Relaxed structures: P63/mmc Ta4AlC3(0001) on Pn-3m Cu2O(111)

4 cells of Ta4AlC3(0001) on 1 of Cu2O(111), with [1-210] along [10-1]; the film is strained by −3.9% and −3.9% in the plane and +3.5% along its normal. The learned potential PET-MAD placed the film on the substrate, for up to three pairs of terminations. DFT then relaxed up to 6 Å on each side of the interface, with the rest of the substrate held and the rest of the film rigid, and the same atoms of each slab alone.

The interface (4 Al, 12 C, 36 Cu, 18 O and 16 Ta atoms), relaxed in r2SCAN+rVV10:
86
Lattice="5.996 0 0 -2.998 5.1927 0 0 0 46.08" pbc="T T F"
O 3 1.224 6.814
Cu 1.522 0.423 7.469
Cu 4.491 0.457 7.484
Cu 2.971 2.905 7.479
Cu 0.072 2.359 7.705
O 2.999 4.689 7.969
O -0.015 3.45 9.255
Cu 3.003 4.962 9.806
Cu -0.007 5.174 9.834
Cu -1.495 2.601 9.921
Cu 1.473 2.615 9.936
O 2.986 1.71 10.443
O 0 0 11.64
Cu 0 1.731 12.252
Cu 2.998 1.731 12.252
Cu -1.499 4.327 12.252
Cu 1.499 4.327 12.252
O 0 3.462 12.864
O 2.998 1.731 14.088
Cu 1.499 0.865 14.7
Cu 4.497 0.865 14.7
Cu 0 3.462 14.7
Cu 2.998 3.462 14.7
O 0 0 15.312
O 0 3.462 16.535
Cu 0 0 17.147
Cu 2.998 0 17.147
Cu -1.499 2.596 17.147
Cu 1.499 2.596 17.147
O 2.998 1.731 17.759
O 0 0 18.983
Cu 0 1.731 19.595
Cu 2.998 1.731 19.595
Cu -1.499 4.327 19.595
Cu 1.499 4.327 19.595
O 0 3.462 20.207
O 2.998 1.731 21.431
Cu 1.499 0.865 22.043
Cu 4.497 0.865 22.043
Cu 0 3.462 22.043
Cu 2.998 3.462 22.043
O 5.992 0.003 22.618
O 0.077 3.442 23.865
Cu -2.814 4.979 24.425
Cu -1.407 2.531 24.544
Cu 0.1 5.16 24.537
Cu 1.56 2.564 24.566
O 3.06 1.687 25.18
O -2.531 4.742 26.173
Cu 0.027 1.584 26.293
Cu -0.885 3.922 26.945
Cu 1.789 4.119 26.936
Cu 3.608 1.421 27.041
O 0.672 1.293 28.1
Ta 0.611 3.122 29.104
Ta 2.155 0.473 29.187
Ta 5.092 0.484 29.165
Ta 3.623 3.079 29.205
C -0.873 2.213 30.395
C 2.113 2.215 30.394
C -2.374 4.817 30.404
C 0.632 4.793 30.453
Ta 0.625 1.349 31.719
Ta 3.624 1.332 31.729
Ta -0.862 3.942 31.727
Ta 2.116 3.944 31.73
C 2.124 0.482 33.099
C 5.125 0.482 33.102
C 0.627 3.074 33.105
C 3.623 3.076 33.107
Ta -0.87 2.211 34.444
Ta 2.128 2.211 34.444
Ta -2.369 4.807 34.444
Ta 0.629 4.807 34.444
C 0.627 1.346 35.771
C 3.625 1.346 35.771
C -0.872 3.942 35.771
C 2.126 3.942 35.771
Ta 2.125 0.48 37.043
Ta 5.122 0.48 37.043
Ta 0.625 3.076 37.043
Ta 3.623 3.076 37.043
Al -0.866 2.206 39.283
Al 2.132 2.206 39.283
Al -2.365 4.803 39.283
Al 0.633 4.803 39.283

The strained slab of P63/mmc Ta4AlC3(0001) alone (4 Al, 12 C and 16 Ta atoms), relaxed in r2SCAN+rVV10:
32
Lattice="5.996 0 0 -2.998 5.1927 0 0 0 24" pbc="T T F"
Ta 2.122 0.487 6.98
Ta 5.12 0.487 6.98
Ta 0.623 3.083 6.981
Ta 3.621 3.084 6.981
C -0.875 2.218 8.184
C 2.123 2.218 8.184
C -2.374 4.814 8.184
C 0.624 4.814 8.184
Ta 0.623 1.353 9.51
Ta 3.621 1.353 9.51
Ta -0.876 3.949 9.51
Ta 2.122 3.949 9.51
C 2.121 0.488 10.882
C 5.119 0.488 10.882
C 0.622 3.084 10.882
C 3.62 3.084 10.882
Ta -0.874 2.217 12.231
Ta 2.124 2.217 12.231
Ta -2.373 4.814 12.231
Ta 0.625 4.814 12.231
C 0.623 1.352 13.558
C 3.621 1.352 13.558
C -0.876 3.949 13.558
C 2.122 3.949 13.558
Ta 2.12 0.487 14.83
Ta 5.119 0.487 14.83
Ta 0.622 3.083 14.83
Ta 3.619 3.083 14.83
Al -0.87 2.213 17.069
Al 2.128 2.213 17.069
Al -2.369 4.809 17.069
Al 0.629 4.809 17.069
